Relaxed crystal structures

AlCrO3 (R32), relaxed in r2SCAN+U:
{"group": "R32", "cell": {"a": 4.883, "c": 13.228}, "sites": [["Cr", "6c", 0, 0, 0.0989], ["Al", "6c", 0, 0, 0.3992], ["O", "9d", 0.3197, 0, 0], ["O", "9e", 0.7058, 0, 0.5]]}

CrTaO4 (I41md), relaxed in r2SCAN+U:
{"group": "I4_1md", "cell": {"a": 6.584, "c": 6.033}, "sites": [["Cr", "4a", 0, 0, 0], ["Ta", "4a", 0, 0, 0.5104], ["O", "8b", 0, 0.3018, -0.0058], ["O", "8b", 0, 0.3042, 0.4997]]}

Y2AlCrO6 (P21/c), relaxed in r2SCAN+U:
{"group": "P2_1/n", "cell": {"a": 5.217, "b": 5.436, "c": 7.465, "beta": 90.07}, "sites": [["Y", "4e", 0.485, 0.0611, 0.2501], ["Cr", "2a", 0, 0, 0], ["Al", "2d", 0, 0, 0.5], ["O", "4e", 0.596, 0.4707, 0.2442], ["O", "4e", 0.7047, 0.1964, 0.549], ["O", "4e", 0.6937, 0.2069, 0.949]]}

YCrSiO5 (C2/c), relaxed in r2SCAN+U:
{"group": "C2/c", "cell": {"a": 6.493, "b": 8.666, "c": 6.9, "beta": 112.88}, "sites": [["Y", "4e", 0, 0.1702, 0.25], ["Cr", "4b", 0.5, 0, 0.5], ["Si", "4e", 0, 0.1794, 0.75], ["O", "4e", 0.5, 0.086, 0.75], ["O", "8f", 0.1754, 0.0627, 0.9214], ["O", "8f", 0.3881, 0.2136, 0.3787]]}
